Relaxed structures: Pm-3m MgAu(110) on Pnma BaSi2O5(100)

7 cells of MgAu(110) on 3 of BaSi2O5(100), with [1-10] along [001]; the film is strained by +0.9% and −0.4% in the plane and −0.2% along its normal. The learned potential PET-MAD placed the film on the substrate, for up to three pairs of terminations. DFT then relaxed up to 6 Å on each side of the interface, with the rest of the substrate held and the rest of the film rigid, and the same atoms of each slab alone.

The interface (35 Au, 18 Ba, 35 Mg, 90 O and 36 Si atoms), relaxed in r2SCAN+rVV10:
214
Lattice="4.5807 0 0 0 22.974 0 0 0 44.8" pbc="T T F"
Ba 3.262 1.917 7.248
Ba 3.262 9.575 7.248
Ba 3.262 17.233 7.248
O 1.184 0.407 7.594
O 1.185 3.424 7.597
O 1.184 8.065 7.594
O 1.185 11.082 7.597
O 1.184 15.723 7.594
O 1.185 18.74 7.597
O 0.204 5.745 8.569
O 0.204 13.403 8.569
O 0.204 21.061 8.569
Si 0.653 4.213 8.852
Si 0.653 7.277 8.851
Si 0.653 11.871 8.852
Si 0.653 14.935 8.851
Si 0.653 19.529 8.852
Si 0.653 22.593 8.851
O 3.881 0.405 9.379
O 3.877 3.428 9.378
O 3.881 8.063 9.379
O 3.877 11.086 9.378
O 3.881 15.721 9.379
O 3.877 18.744 9.378
O 1.588 4.273 10.203
O 1.592 7.214 10.199
O 1.588 11.931 10.203
O 1.592 14.872 10.199
O 1.588 19.589 10.203
O 1.592 22.53 10.199
Si 2.921 0.359 10.702
Si 2.919 3.472 10.702
Si 2.921 8.017 10.702
Si 2.919 11.13 10.702
Si 2.921 15.675 10.702
Si 2.919 18.788 10.702
O 2.478 1.915 10.982
O 2.478 9.573 10.982
O 2.478 17.231 10.982
O 3.498 4.107 12.023
O 3.498 7.38 12.023
O 3.498 11.765 12.023
O 3.498 15.038 12.023
O 3.498 19.423 12.023
O 3.498 22.696 12.023
Ba 0.996 5.744 12.593
Ba 0.996 13.402 12.593
Ba 0.996 21.059 12.593
Ba 3.584 1.915 13.768
Ba 3.584 9.572 13.768
Ba 3.584 17.23 13.768
O 1.083 0.278 14.338
O 1.083 3.551 14.338
O 1.083 7.936 14.338
O 1.083 11.209 14.338
O 1.083 15.594 14.338
O 1.083 18.867 14.338
O 2.148 5.744 15.36
O 2.148 13.402 15.36
O 2.148 21.059 15.36
Si 1.669 4.201 15.654
Si 1.669 7.286 15.654
Si 1.669 11.859 15.654
Si 1.669 14.944 15.654
Si 1.669 19.517 15.654
Si 1.669 22.602 15.654
O 2.99 0.453 16.15
O 2.99 3.376 16.15
O 2.99 8.111 16.15
O 2.99 11.034 16.15
O 2.99 15.769 16.15
O 2.99 18.692 16.15
O 0.7 4.282 16.97
O 0.7 7.205 16.97
O 0.7 11.94 16.97
O 0.7 14.863 16.97
O 0.7 19.598 16.97
O 0.7 22.521 16.97
Si 3.959 0.372 17.466
Si 3.959 3.457 17.466
Si 3.959 8.03 17.466
Si 3.959 11.115 17.466
Si 3.959 15.688 17.466
Si 3.959 18.773 17.466
O 4.438 1.915 17.76
O 4.438 9.572 17.76
O 4.438 17.23 17.76
O 3.373 4.107 18.782
O 3.373 7.38 18.782
O 3.373 11.765 18.782
O 3.373 15.038 18.782
O 3.373 19.423 18.782
O 3.373 22.696 18.782
Ba 1.294 5.744 19.352
Ba 1.294 13.402 19.352
Ba 1.294 21.059 19.352
Ba 3.287 1.915 20.527
Ba 3.287 9.572 20.527
Ba 3.287 17.23 20.527
O 1.072 15.61 21.002
O 1.117 18.86 21.004
O 1.319 0.221 21.143
O 1.11 3.492 21.104
O 1.288 11.218 21.079
O 1.155 8.04 21.163
O 0.31 5.774 22.134
O 0.337 13.388 22.232
O 0.309 21.029 22.284
Si 0.582 4.176 22.426
Si 0.778 11.831 22.442
Si 0.527 15.016 22.356
Si 0.577 19.409 22.38
Si 0.933 7.249 22.511
Si 0.843 22.562 22.511
O 3.624 15.61 22.694
O 3.711 18.735 22.736
O 3.767 3.51 22.933
O 4.076 10.977 22.982
O 4.215 0.482 23.151
O 2.257 6.932 23.426
O 4.568 7.965 23.628
O 1.804 11.875 23.716
O 1.323 15.357 23.735
O 1.412 19.072 23.736
O 1.944 22.406 23.716
O 1.481 4.148 23.783
O 2.463 9.405 24.227
Si 3.031 10.928 24.247
Si 2.88 15.655 24.163
Si 2.944 18.694 24.192
Si 2.853 3.42 24.297
Si 3.109 0.398 24.356
Si 3.133 7.947 24.383
O 2.456 1.872 24.462
O 2.982 17.167 24.732
O 3.304 14.544 25.193
O 3.386 19.752 25.267
O 3.332 4.155 25.63
Ba 0.88 5.856 25.679
O 3.532 11.397 25.671
Ba 0.925 13.437 25.738
Ba 1.001 20.899 25.773
O 3.566 22.828 25.772
O 3.213 7.362 25.867
Mg 3.373 10.77 27.604
Mg 3.417 0.545 27.687
Mg 3.319 3.827 27.785
Mg 3.258 7.484 28.025
Mg 3.339 17.115 28.2
Au 1.065 2.234 28.408
Au 1.02 9.171 28.428
Au 1.054 18.688 28.547
Mg 3.328 13.894 28.623
Au 1.041 15.541 28.552
Mg 3.352 20.336 28.619
Au 1.042 5.476 28.65
Au 1.078 12.126 28.66
Au 1.115 22.141 28.697
Au 3.353 2.317 30.349
Au 3.341 5.594 30.516
Au 3.333 8.978 30.462
Mg 1.044 7.331 30.656
Au 3.351 12.104 30.689
Au 3.342 15.562 30.742
Au 3.348 18.665 30.74
Au 3.372 22.143 30.69
Mg 1.067 0.787 30.806
Mg 1.057 3.894 30.776
Mg 1.052 10.516 30.823
Mg 1.051 13.852 30.785
Mg 1.055 17.116 30.788
Mg 1.063 20.375 30.783
Mg 3.345 0.707 33.024
Au 1.055 2.348 33.024
Mg 3.345 3.989 33.024
Au 1.055 5.63 33.024
Mg 3.345 7.271 33.024
Au 1.055 8.912 33.024
Mg 3.345 10.553 33.024
Au 1.055 12.194 33.024
Mg 3.345 13.835 33.024
Au 1.055 15.476 33.024
Mg 3.345 17.117 33.024
Au 1.055 18.758 33.024
Mg 3.345 20.399 33.024
Au 1.055 22.04 33.024
Mg 1.051 0.707 35.307
Au 3.341 2.347 35.31
Mg 1.051 3.989 35.307
Au 3.341 5.629 35.31
Mg 1.051 7.271 35.307
Au 3.341 8.911 35.31
Mg 1.051 10.553 35.307
Au 3.341 12.193 35.31
Mg 1.051 13.835 35.307
Au 3.341 15.475 35.31
Mg 1.051 17.117 35.307
Au 3.341 18.757 35.31
Mg 1.051 20.399 35.307
Au 3.341 22.039 35.31
Au 1.045 2.348 37.492
Au 1.045 5.63 37.492
Au 1.045 8.912 37.492
Au 1.045 12.194 37.492
Au 1.045 15.476 37.492
Au 1.045 18.758 37.492
Au 1.045 22.04 37.492
Mg 3.337 0.708 37.665
Mg 3.337 3.99 37.665
Mg 3.337 7.272 37.665
Mg 3.337 10.554 37.665
Mg 3.337 13.836 37.665
Mg 3.337 17.118 37.665
Mg 3.337 20.4 37.665

The strained slab of Pm-3m MgAu(110) alone (35 Au and 35 Mg atoms), relaxed in r2SCAN+rVV10:
70
Lattice="4.5807 0 0 0 22.974 0 0 0 22.4" pbc="T T F"
Mg 3.332 0.707 6.558
Mg 3.333 3.987 6.556
Mg 3.331 7.269 6.556
Mg 3.333 10.551 6.558
Mg 3.333 13.834 6.555
Mg 3.332 17.116 6.558
Mg 3.334 20.4 6.555
Au 1.04 2.351 6.739
Au 1.039 5.619 6.739
Au 1.041 8.91 6.738
Au 1.042 12.193 6.739
Au 1.043 15.471 6.739
Au 1.04 18.755 6.739
Au 1.042 22.042 6.736
Mg 1.044 0.707 8.924
Au 3.336 2.346 8.91
Mg 1.047 3.989 8.926
Au 3.339 5.629 8.911
Mg 1.048 7.269 8.924
Au 3.339 8.909 8.911
Mg 1.047 10.551 8.924
Au 3.338 12.194 8.908
Mg 1.048 13.833 8.927
Au 3.34 15.473 8.909
Mg 1.049 17.116 8.925
Au 3.337 18.757 8.911
Mg 1.046 20.399 8.925
Au 3.334 22.038 8.911
Mg 3.336 0.705 11.205
Au 1.045 2.346 11.205
Mg 3.336 3.987 11.205
Au 1.045 5.628 11.205
Mg 3.336 7.269 11.205
Au 1.045 8.91 11.205
Mg 3.336 10.551 11.205
Au 1.045 12.192 11.205
Mg 3.336 13.833 11.205
Au 1.045 15.474 11.205
Mg 3.336 17.115 11.205
Au 1.045 18.756 11.205
Mg 3.336 20.397 11.205
Au 1.045 22.038 11.205
Mg 1.041 0.706 13.488
Au 3.331 2.346 13.491
Mg 1.041 3.988 13.488
Au 3.331 5.628 13.491
Mg 1.041 7.27 13.488
Au 3.331 8.91 13.491
Mg 1.041 10.552 13.488
Au 3.331 12.192 13.491
Mg 1.041 13.834 13.488
Au 3.331 15.474 13.491
Mg 1.041 17.116 13.488
Au 3.331 18.756 13.491
Mg 1.041 20.398 13.488
Au 3.331 22.038 13.491
Au 1.036 2.346 15.672
Au 1.036 5.628 15.672
Au 1.036 8.91 15.672
Au 1.036 12.192 15.672
Au 1.036 15.474 15.672
Au 1.036 18.756 15.672
Au 1.036 22.038 15.672
Mg 3.327 0.706 15.845
Mg 3.327 3.988 15.845
Mg 3.327 7.27 15.845
Mg 3.327 10.552 15.845
Mg 3.327 13.834 15.845
Mg 3.327 17.116 15.845
Mg 3.327 20.398 15.845
